Relaxed surfaces of Nb3Ge (Pm-3n)

Miller indices refer to the conventional cell with roughly a = 5.2 Å. A slab's termination, or an adsorbate's site, needn't be the most stable one. Unless it was free, the lattice is the bulk crystal's, which may come from another functional.

A (100) slab (8 Ge and 24 Nb atoms, net moment 0.5 μB), relaxed in r2SCAN:
32
Lattice="7.2789 0 0 0 7.2789 0 0 0 25.0739" pbc="T T F"
Nb 1.82 1.82 7.493
Ge 0.016 0.016 8.688
Ge 3.623 3.623 8.688
Nb 4.484 0.904 8.801
Nb 6.435 2.736 8.801
Nb 0.904 4.484 8.801
Nb 2.736 6.435 8.801
Nb 5.459 5.459 9.706
Nb 1.82 1.82 9.994
Nb 6.37 0.913 11.247
Nb 4.549 2.726 11.247
Nb 2.726 4.549 11.247
Nb 0.913 6.37 11.247
Ge 7.276 3.642 11.308
Ge 3.642 7.276 11.308
Nb 5.459 5.459 12.479
Nb 1.82 1.82 12.595
Ge 0.003 0.003 13.766
Nb 4.553 0.909 13.827
Nb 6.365 2.73 13.827
Ge 3.637 3.637 13.766
Nb 0.909 4.553 13.827
Nb 2.73 6.365 13.827
Nb 5.459 5.459 15.08
Nb 1.82 1.82 15.368
Nb 6.375 0.844 16.272
Nb 4.543 2.795 16.272
Nb 2.795 4.543 16.272
Nb 0.844 6.375 16.272
Ge 7.263 3.655 16.386
Ge 3.655 7.263 16.386
Nb 5.459 5.459 17.581

A (100) slab (4 Ge and 12 Nb atoms, net moment 1 μB), relaxed in r2SCAN with the first 8 atoms held:
16
Lattice="5.147 0 0 0 5.147 0 0 0 23.7872" pbc="T T F"
Ge 0 0 9.963
Nb 2.573 1.287 9.963
Nb 2.573 3.86 9.963
Nb 0 2.573 11.25
Nb 1.287 0 12.537
Nb 3.86 0 12.537
Ge 2.573 2.573 12.537
Nb 0 2.573 13.824
Nb 1.235 0 7.516
Nb 3.912 0 7.516
Ge 2.573 2.573 7.465
Nb 0 2.573 8.462
Nb 2.573 1.328 15.031
Nb 2.573 3.819 15.031
Ge 0 0 15.101
Nb 0 2.573 16.289

A (211) slab (10 Ge and 30 Nb atoms), relaxed in r2SCAN:
40
Lattice="7.2789 0 0 0 8.9148 0 0 0 24.2356" pbc="T T F"
Nb 1.035 2.333 7.638
Nb 6.243 6.79 7.638
Nb 5.571 3.46 7.961
Nb 1.708 7.918 7.961
Ge 3.653 1.423 8.059
Ge 3.625 5.881 8.059
Nb 6.509 0.769 8.517
Nb 0.77 5.226 8.517
Nb 2.683 3.694 9.48
Nb 4.596 8.152 9.48
Nb 1.788 0.687 9.959
Nb 5.491 5.144 9.959
Ge 0.015 2.958 10.118
Ge 7.264 7.415 10.118
Nb 4.585 2.269 10.546
Nb 2.694 6.726 10.546
Nb 6.347 0.716 11.574
Nb 0.932 5.173 11.574
Ge 3.639 0 12.118
Nb 1.874 2.229 12.118
Ge 3.639 4.457 12.118
Nb 5.405 6.686 12.118
Nb 6.347 3.742 12.662
Nb 0.932 8.199 12.662
Nb 4.585 2.188 13.689
Nb 2.694 6.646 13.689
Ge 0.015 1.499 14.117
Ge 7.264 5.957 14.117
Nb 1.788 3.77 14.277
Nb 5.491 8.228 14.277
Nb 2.683 0.763 14.755
Nb 4.596 5.221 14.755
Nb 6.509 3.689 15.719
Nb 0.77 8.146 15.719
Ge 3.653 3.034 16.177
Ge 3.625 7.491 16.177
Nb 5.571 0.997 16.274
Nb 1.708 5.455 16.274
Nb 1.035 2.125 16.598
Nb 6.243 6.582 16.598

A (110) slab (6 Ge and 18 Nb atoms, net moment 1.3 μB), relaxed in r2SCAN with the first 8 atoms held:
24
Lattice="5.147 0 0 0 7.2789 0 0 0 24.7885" pbc="T T F"
Ge 2.573 0 11.029
Ge 0 3.639 11.029
Nb 2.573 4.549 11.939
Nb 0 6.369 11.939
Nb 1.287 1.82 12.849
Nb 3.86 1.82 12.849
Nb 0 4.549 13.759
Nb 2.573 6.369 13.759
Ge 0 0.149 7.665
Ge 2.573 3.491 7.665
Nb 2.573 0.784 8.258
Nb 0 2.855 8.258
Nb 1.287 5.459 9.172
Nb 3.86 5.459 9.172
Nb 0 1.011 10.178
Nb 2.573 2.628 10.178
Ge 0 0.012 14.599
Ge 2.573 3.627 14.599
Nb 2.573 0.976 15.721
Nb 0 2.663 15.721
Nb 1.287 5.459 16.338
Nb 3.86 5.459 16.338
Nb 0 0.668 17.236
Nb 2.573 2.971 17.236

A (111) slab (16 Ge and 48 Nb atoms), relaxed in r2SCAN:
64
Lattice="7.2789 0 0 0 12.6074 0 0 0 26.6664" pbc="T T F"
Ge 7.264 12.601 7.692
Nb 4.333 0.559 8.251
Nb 1.93 2.3 8.269
Nb 4.666 3.395 8.279
Nb 0.617 6.839 8.312
Nb 5.644 8.657 8.297
Nb 1.028 9.765 8.282
Ge 7.276 4.188 9.014
Ge 3.645 10.526 9.03
Nb 1.857 0.102 9.61
Nb 6.258 1.54 9.636
Nb 2.84 4.642 9.611
Nb 5.476 6.44 9.628
Nb 2.612 7.833 9.614
Nb 6.454 10.946 9.631
Ge 3.638 2.097 10.49
Ge 0.003 8.405 10.51
Nb 0.938 2.577 11.076
Nb 5.411 4.218 11.076
Nb 0.951 5.812 11.058
Nb 4.553 8.875 11.078
Nb 1.774 10.513 11.078
Nb 4.58 12.118 11.102
Ge 3.638 6.305 11.897
Ge 0.003 12.604 11.895
Nb 2.712 0.483 12.593
Nb 5.499 2.107 12.592
Nb 2.709 3.722 12.58
Nb 6.352 6.791 12.587
Nb 1.867 8.408 12.59
Nb 6.339 10.013 12.598
Ge 0.008 4.207 13.323
Ge 3.632 10.501 13.343
Nb 0.928 1.618 14.073
Nb 4.579 4.696 14.068
Nb 1.772 6.301 14.076
Nb 4.566 7.917 14.079
Nb 0.931 10.987 14.086
Nb 5.42 12.602 14.074
Ge 3.636 2.104 14.772
Ge 0.001 8.404 14.77
Nb 6.338 2.59 15.564
Nb 1.866 4.195 15.588
Nb 6.365 5.833 15.588
Nb 2.689 8.896 15.608
Nb 5.508 10.491 15.59
Nb 2.702 12.132 15.591
Ge 0.001 0.005 16.177
Ge 3.636 6.304 16.157
Nb 4.66 0.561 17.031
Nb 4.464 3.762 17.035
Nb 5.442 8.269 17.039
Nb 1.782 1.999 17.056
Nb 1.028 6.876 17.053
Nb 0.8 10.066 17.055
Ge 7.273 4.183 17.637
Ge 3.643 10.52 17.652
Nb 6.585 1.542 18.415
Nb 2.611 4.944 18.384
Nb 5.274 6.052 18.369
Nb 3.023 7.869 18.355
Nb 6.252 11.313 18.387
Nb 1.709 12.408 18.397
Ge 3.654 2.107 18.974

A (210) slab (20 Ge and 60 Nb atoms, net moment 1.6 μB), relaxed in r2SCAN with the first 30 atoms held:
80
Lattice="5.147 0 0 0 23.0179 0 0 0 26.2889" pbc="T T F"
Ge 0 9.207 11.418
Ge 0 20.716 11.418
Nb 0 2.302 11.994
Nb 0 13.811 11.994
Ge 2.573 1.151 12.569
Nb 2.573 4.028 12.569
Nb 1.287 6.905 12.569
Nb 3.86 6.905 12.569
Nb 2.573 9.783 12.569
Ge 2.573 12.66 12.569
Nb 2.573 15.537 12.569
Nb 1.287 18.414 12.569
Nb 3.86 18.414 12.569
Nb 2.573 21.292 12.569
Nb 0 0 13.144
Nb 0 11.509 13.144
Ge 0 4.604 13.72
Ge 0 16.113 13.72
Nb 0 9.207 14.295
Nb 0 20.716 14.295
Nb 1.287 2.302 14.871
Nb 3.86 2.302 14.871
Nb 2.573 5.179 14.871
Ge 2.573 8.056 14.871
Nb 2.573 10.933 14.871
Nb 1.287 13.811 14.871
Nb 3.86 13.811 14.871
Nb 2.573 16.688 14.871
Ge 2.573 19.565 14.871
Nb 2.573 22.442 14.871
Nb 0 0.091 7.573
Nb 2.573 1.636 8.016
Nb 2.573 18.798 8.025
Ge 2.573 21.866 7.961
Nb 1.365 4.6 8.134
Nb 3.782 4.6 8.134
Nb 2.573 7.291 8.054
Ge 2.573 10.227 8.058
Nb 2.573 12.96 8.11
Nb 1.365 16.091 8.14
Nb 3.782 16.091 8.14
Nb 0 9.466 8.633
Nb 0 20.83 8.631
Ge 0 13.812 9.148
Ge 0 2.27 9.189
Nb 0 6.975 9.606
Nb 0 18.417 9.567
Nb 2.573 2.875 10.223
Nb 2.573 8.566 10.225
Nb 1.281 11.529 10.237
Nb 3.866 11.529 10.237
Nb 2.573 14.401 10.188
Nb 2.573 20.111 10.202
Ge 2.573 17.299 10.349
Nb 1.288 23.013 10.268
Nb 3.859 23.013 10.268
Ge 2.573 5.762 10.365
Nb 0 4.607 10.802
Nb 0 16.09 10.841
Nb 0 6.842 15.366
Nb 0 18.367 15.383
Ge 0 11.512 15.898
Ge 0 0.006 15.954
Nb 0 4.586 16.594
Nb 0 16.102 16.623
Nb 2.573 0.666 17.11
Ge 2.573 3.483 17.108
Nb 1.284 9.258 17.086
Nb 3.863 9.258 17.086
Ge 2.573 15.007 17.077
Nb 1.343 20.69 17.065
Nb 3.804 20.69 17.065
Nb 2.573 18.034 17.239
Nb 2.573 6.477 17.251
Nb 2.573 12.142 17.282
Nb 0 2.207 17.54
Nb 0 13.609 17.67
Ge 0 6.982 18.038
Ge 0 18.48 18.072
Nb 0 11.387 18.578

A (221) slab (24 Ge and 72 Nb atoms), relaxed in r2SCAN:
96
Lattice="11.5089 0 0 -4.6036 13.8107 0 0 0 25.0739" pbc="T T F"
Ge 1.146 0.288 7.639
Nb 8.014 5.884 7.628
Nb 5.665 12.753 7.597
Nb 7.948 0.525 8.073
Nb 5.659 7.428 8.072
Nb 5.554 4.577 8.33
Nb -2.742 11.497 8.319
Nb -0.353 4.443 8.404
Ge 2.337 4.669 8.438
Nb 3.201 11.449 8.355
Ge -0.052 11.601 8.464
Nb 10.278 1.472 8.79
Nb 7.944 8.44 8.84
Nb 3.443 0.32 9.03
Nb 8.129 3.781 9.066
Nb 1.199 7.214 9.129
Nb 5.812 10.668 9.117
Ge 5.765 1.894 9.252
Ge 3.489 8.811 9.255
Nb 1.149 2.316 9.502
Nb -1.185 9.266 9.565
Nb -1.687 6.096 9.85
Nb 4.111 6.082 9.909
Nb 1.791 12.969 9.921
Nb -4.036 12.964 10.014
Ge 6.953 6.149 10.126
Ge 4.629 13.041 10.135
Nb 3.464 3.042 10.401
Nb 1.125 9.936 10.393
Nb 8.1 1.727 10.78
Nb 1.082 5.266 10.791
Nb 5.803 8.631 10.8
Nb -1.228 12.18 10.842
Ge -1.128 3.455 10.878
Ge -3.427 10.365 10.901
Nb 5.761 3.864 11.21
Nb 3.435 10.76 11.242
Nb 5.172 0.717 11.692
Ge 2.314 0.783 11.693
Nb 10.984 0.797 11.693
Nb 2.855 7.62 11.683
Ge 0.008 7.689 11.704
Nb 8.69 7.707 11.659
Nb 8.071 4.566 12.101
Nb 5.759 11.46 12.141
Nb 1.218 3.25 12.489
Ge 3.464 4.993 12.527
Nb -1.108 10.159 12.494
Ge 1.14 11.887 12.547
Nb 5.712 6.721 12.58
Nb 3.385 13.629 12.585
Nb -1.156 5.42 12.933
Nb -3.467 12.314 12.973
Ge 6.893 2.286 13.381
Nb 9.732 2.272 13.381
Nb 4.035 2.352 13.381
Ge 4.596 9.191 13.37
Nb 7.423 9.173 13.415
Nb 1.749 9.259 13.391
Nb 1.168 6.12 13.832
Nb -1.158 13.016 13.864
Nb 5.832 4.7 14.232
Ge 8.03 6.514 14.173
Ge 5.732 13.425 14.196
Nb 1.108 1.342 14.294
Nb -1.2 8.249 14.274
Nb 3.522 11.614 14.283
Nb 5.743 0.027 14.673
Nb 3.479 6.944 14.681
Ge -0.026 3.839 14.939
Ge -2.35 10.73 14.948
Nb 8.64 3.916 15.06
Nb 2.813 3.911 15.152
Nb 0.492 10.798 15.165
Nb 6.29 10.784 15.224
Nb 5.788 7.614 15.509
Nb 8.058 0.753 15.571
Ge 3.443 1.175 15.822
Ge 1.114 8.069 15.819
Nb 3.404 9.665 15.945
Nb 5.764 2.749 16.044
Nb -1.209 6.211 15.957
Nb -3.525 13.099 16.008
Nb 8.169 8.44 16.234
Nb 10.438 1.597 16.284
Ge 4.655 5.278 16.61
Ge 2.267 12.211 16.636
Nb 1.403 5.431 16.719
Nb -0.95 12.303 16.744
Nb 4.956 12.437 16.67
Nb 7.346 5.382 16.755
Nb 1.259 2.544 17.001
Nb -1.055 9.451 17.002
Ge 8.061 2.781 17.435
Nb -3.41 10.995 17.446
Nb -1.061 4.127 17.477

A (321) slab (16 Ge and 48 Nb atoms, net moment 0.1 μB), relaxed in r2SCAN with the first 24 atoms held:
64
Lattice="8.9148 0 0 2.9716 11.1187 0 0 0 25.7846" pbc="T T F"
Nb 5.2 5.758 11.173
Nb 3.714 8.538 11.173
Nb 8.172 1.985 11.517
Nb 9.658 7.545 11.517
Ge 5.943 10.324 11.517
Ge 10.401 10.324 11.517
Nb 5.2 0.993 11.861
Nb 3.714 3.772 11.861
Nb 2.229 1.787 12.548
Nb 9.658 4.567 12.548
Nb 6.686 3.574 12.892
Ge 2.972 6.354 12.892
Ge 7.429 6.354 12.892
Nb 8.172 9.133 12.892
Nb 5.2 8.14 13.236
Nb 3.714 10.92 13.236
Nb 6.686 0.596 13.924
Nb 11.143 8.935 13.924
Ge 4.457 2.383 14.268
Ge 8.915 2.383 14.268
Nb 5.2 5.162 14.268
Nb 6.686 10.722 14.268
Nb 2.229 4.17 14.612
Nb 9.658 6.949 14.612
Ge 4.295 0.12 7.624
Nb 5.305 2.635 7.625
Ge 3.044 11.099 7.687
Nb 2.048 1.841 7.793
Nb 9.734 4.634 8.018
Nb 8.21 2.649 8.516
Nb 6.435 5.278 8.472
Nb 5.27 9.821 8.731
Nb 3.754 4.222 8.814
Ge 4.368 7.169 8.896
Ge 8.881 7.151 8.905
Nb 6.685 0.614 9.09
Nb 11.02 8.963 9.055
Nb 3.637 1.458 9.838
Nb 8.169 9.717 9.784
Nb 2.217 5.911 10.107
Nb 0.822 0.364 10.218
Ge 1.47 3.16 10.237
Ge 5.94 3.154 10.233
Nb 8.13 4.927 10.398
Nb 6.643 7.755 10.454
Nb 8.196 4.924 15.322
Nb 6.756 7.756 15.359
Ge 4.467 9.533 15.521
Ge 8.937 9.551 15.523
Nb 3.734 6.761 15.671
Nb 2.161 1.239 15.753
Nb 6.638 2.937 15.911
Nb 8.212 0.176 16.135
Nb 5.139 0.944 16.568
Nb 3.848 3.798 16.627
Nb 9.586 3.01 16.858
Ge 1.559 5.606 16.912
Ge 6.004 5.573 16.895
Nb 11.146 8.5 16.951
Nb 6.719 9.956 17.198
Nb 8.438 7.532 17.362
Nb 5.082 8.067 17.78
Nb 4.069 10.708 17.914
Nb 9.532 10.046 18.123

A (310) slab (14 Ge and 42 Nb atoms, net moment 1 μB), relaxed in r2SCAN with the first 20 atoms held:
56
Lattice="5.147 0 0 0 16.2761 0 0 0 25.7664" pbc="T T F"
Nb 1.287 10.579 11.052
Nb 3.86 10.579 11.052
Nb 0 1.221 11.459
Nb 2.573 13.428 11.459
Ge 2.573 0 11.866
Ge 0 8.138 11.866
Nb 2.573 2.848 12.273
Nb 0 15.055 12.273
Nb 1.287 5.697 12.68
Nb 3.86 5.697 12.68
Nb 2.573 8.545 13.087
Nb 0 12.614 13.087
Ge 0 3.255 13.494
Ge 2.573 11.393 13.494
Nb 0 10.173 13.9
Nb 2.573 14.242 13.9
Nb 1.287 0.814 14.307
Nb 3.86 0.814 14.307
Nb 2.573 3.662 14.714
Nb 0 7.731 14.714
Nb 2.573 1.118 7.522
Nb 0 13.483 7.713
Nb 1.357 3.986 7.96
Nb 3.79 3.986 7.96
Nb 2.573 6.684 8.243
Nb 0 11.185 8.323
Ge 0 1.599 8.655
Ge 2.573 9.752 8.652
Nb 2.573 12.605 8.88
Nb 0 8.625 9.105
Nb 1.29 15.437 9.438
Nb 3.857 15.437 9.438
Nb 2.573 2.012 9.794
Nb 0 6.13 9.753
Ge 2.573 4.879 10.318
Ge 0 13.016 10.355
Nb 0 3.649 10.625
Nb 2.573 7.704 10.581
Ge 2.573 6.48 15.054
Ge 0 14.663 15.062
Nb 0 5.259 15.452
Nb 2.573 9.351 15.607
Nb 1.28 12.197 15.916
Nb 3.867 12.197 15.916
Nb 0 2.845 16.347
Nb 2.573 15.178 16.47
Ge 2.573 1.681 16.668
Ge 0 9.763 16.71
Nb 0 0.302 17.062
Nb 2.573 4.677 17.227
Nb 1.341 7.332 17.418
Nb 3.806 7.332 17.418
Nb 0 14.07 17.735
Nb 2.573 10.465 17.868
Ge 0 5.008 18.134
Ge 2.573 13.149 18.187
